Relaxed surfaces of MnMg3Te4 (I-42m)

Miller indices refer to the conventional cell with roughly a = 6.4 Å, c = 12.8 Å. A slab's termination, or an adsorbate's site, needn't be the most stable one. Unless it was free, the lattice is the bulk crystal's, which may come from another functional.

A (110) slab (18 Mg, 6 Mn and 24 Te atoms), relaxed in r2SCAN+rVV10 with the first 16 atoms held:
48
Lattice="7.8426 0 0 2.6234 14.7914 0 0 0 25.678" pbc="T T F"
Mn 0 0 11.69
Te 2.579 0.909 11.69
Mg 2.616 3.698 11.69
Te 5.234 4.661 11.69
Mn 5.233 7.396 11.69
Te 7.812 8.305 11.69
Mg 7.849 11.094 11.69
Te 2.624 12.057 11.69
Te 6.553 0.913 13.922
Te 3.943 8.308 13.922
Mg 3.921 0 13.955
Mg 6.538 3.698 13.955
Te 1.327 4.611 13.988
Mg 1.312 7.396 13.955
Mg 3.928 11.094 13.955
Te 6.56 12.006 13.988
Te 2.718 0.892 6.98
Te 5.299 4.541 6.979
Te 7.951 8.288 6.98
Te 2.69 11.936 6.979
Mn 2.982 3.443 7.709
Mg 5.58 7.154 7.686
Mn 8.215 10.839 7.709
Mg 2.97 14.55 7.686
Mg 3.875 0.038 9.341
Mg 6.488 3.732 9.34
Mg 9.108 7.434 9.341
Mg 3.878 11.128 9.34
Te 1.288 4.64 9.429
Te 6.521 12.035 9.429
Te 6.512 0.944 9.501
Te 3.903 8.339 9.501
Te 2.594 0.987 16.197
Te 5.165 4.621 16.197
Te 7.827 8.382 16.197
Te 2.556 12.016 16.197
Mg 7.81 0.023 16.295
Mn 2.563 3.735 16.301
Mg 5.201 7.418 16.295
Mn 7.796 11.131 16.301
Mg 6.9 3.434 17.961
Mg 1.681 7.142 17.961
Mg 4.29 10.829 17.961
Mg 6.914 14.538 17.961
Te 1.448 4.524 18.638
Te 6.681 11.92 18.638
Te 6.667 0.832 18.676
Te 4.058 8.227 18.676

A (102) slab (30 Mg, 10 Mn and 40 Te atoms), relaxed in r2SCAN+rVV10:
80
Lattice="12.8125 0 0 6.4063 18.1137 0 0 0 23.4389" pbc="T T F"
Te 4.902 0.009 7.017
Te 11.308 0.009 7.017
Te 4.816 4.562 7.016
Te 11.223 4.562 7.016
Te 4.837 9.025 7.014
Te 11.243 9.025 7.014
Te 4.843 13.578 6.985
Te 11.25 13.578 6.985
Mg 3.549 2.259 7.707
Mg 9.955 2.259 7.707
Mn 3.566 6.799 7.738
Mn 9.972 6.799 7.738
Mg 9.948 11.311 7.71
Mg 16.354 11.311 7.71
Mg 9.966 15.862 7.699
Mg 16.372 15.862 7.699
Mn 6.238 0.005 9.372
Mn 12.644 0.005 9.372
Mg 6.261 4.528 9.373
Mg 12.667 4.528 9.373
Mg 6.257 9.048 9.386
Mg 12.663 9.048 9.386
Mg 6.267 13.591 9.352
Mg 12.674 13.591 9.352
Te 1.443 2.227 9.462
Te 7.849 2.227 9.462
Te 7.897 6.788 9.454
Te 14.303 6.788 9.454
Te 7.889 11.319 9.516
Te 14.295 11.319 9.516
Te 7.85 15.895 9.451
Te 14.257 15.895 9.451
Te 4.733 0.004 11.69
Te 11.139 0.004 11.69
Mg 3.071 2.265 11.721
Mg 9.477 2.265 11.721
Mg 3.08 6.79 11.732
Mg 9.486 6.79 11.732
Te 4.691 9.083 11.736
Te 11.097 9.083 11.736
Mn 9.507 11.323 11.718
Mn 15.913 11.323 11.718
Te 11.098 13.562 11.7
Te 17.504 13.562 11.7
Mg 9.485 15.854 11.706
Mg 15.891 15.854 11.706
Te 4.733 4.527 11.751
Te 11.139 4.527 11.751
Te 7.889 11.326 13.919
Te 14.295 11.326 13.919
Te 1.443 2.304 13.98
Te 7.85 2.304 13.98
Te 7.851 6.751 13.987
Te 14.257 6.751 13.987
Te 7.896 15.857 13.983
Te 14.302 15.857 13.983
Mg 6.261 0.004 14.067
Mg 12.667 0.004 14.067
Mn 6.238 4.528 14.07
Mn 12.645 4.528 14.07
Mg 6.267 9.055 14.083
Mg 12.673 9.055 14.083
Mg 6.256 13.596 14.05
Mg 12.663 13.596 14.05
Mg 3.55 2.272 15.735
Mg 9.956 2.272 15.735
Mg 3.559 6.784 15.74
Mg 9.965 6.784 15.74
Mg 9.947 11.335 15.728
Mg 16.353 11.335 15.728
Mn 9.973 15.848 15.696
Mn 16.379 15.848 15.696
Te 4.901 4.523 16.425
Te 11.308 4.523 16.425
Te 4.836 13.622 16.423
Te 11.242 13.622 16.423
Te 11.224 18.083 16.425
Te 17.63 18.083 16.425
Te 4.844 9.068 16.451
Te 11.251 9.068 16.451

A (103) slab (24 Mg, 8 Mn and 32 Te atoms), relaxed in r2SCAN+rVV10 with the first 26 atoms held:
64
Lattice="11.9828 0 0 3.4249 12.3463 0 0 0 28.5278" pbc="T T F"
Mg 9.407 0.714 11.6
Mg 11.12 6.888 11.6
Te 12.867 4.765 12.048
Te 14.58 10.938 12.048
Mn 3.416 5.701 12.488
Mn 5.128 11.874 12.488
Te 5.104 3.595 12.928
Te 6.816 9.768 12.928
Mg 7.695 4.514 13.376
Mg 9.407 10.687 13.376
Te 9.392 2.356 13.85
Te 11.104 8.53 13.85
Mg 11.974 3.327 14.264
Mg 13.686 9.5 14.264
Te 1.704 1.165 14.678
Te 3.416 7.338 14.678
Mg 4.27 2.14 15.152
Mg 5.982 8.313 15.152
Te 6.017 0.017 15.6
Te 7.73 6.19 15.6
Mn 8.549 0.953 16.04
Mn 10.261 7.126 16.04
Te 11.949 5.02 16.48
Te 13.662 11.193 16.48
Mg 2.557 5.939 16.928
Mg 4.27 12.112 16.928
Te 1.49 3.87 7.292
Te 3.472 11.056 7.615
Mg 0.543 1.383 8.337
Te 5.844 3.075 8.274
Te 7.753 9.108 8.332
Mg 3.72 4.75 8.614
Mg 5.931 11.048 8.732
Te 11.995 7.955 9.199
Te 10.134 2.396 9.438
Mn 8.013 4.006 9.401
Mg 11.983 4.582 9.411
Mn 10.04 9.782 9.489
Mg 14.454 9.388 9.661
Te 4.11 7.059 10.188
Te 2.542 0.947 10.353
Mg 5.151 1.854 10.66
Mg 6.714 8.034 10.666
Te 10.296 11.997 11.063
Te 8.511 5.965 11.169
Te 4.322 3.814 17.37
Te 5.892 9.882 17.455
Mg 8.541 10.763 17.842
Mg 6.889 4.776 17.888
Te 8.543 2.568 18.199
Te 10.369 8.66 18.331
Mg 12.999 9.784 18.869
Te 1.047 1.626 19.063
Mn 3.692 1.836 19.077
Mg 12.578 4.455 19.13
Mn 5.022 7.877 19.086
Te 2.395 7.298 19.338
Mg 7.491 0.554 19.786
Mg 9.435 6.544 19.939
Mg 10.485 1.961 20.203
Te 6.739 6.212 20.231
Te 8.363 12.187 20.228
Te 13.051 11.719 20.924
Te 10.897 4.608 21.223
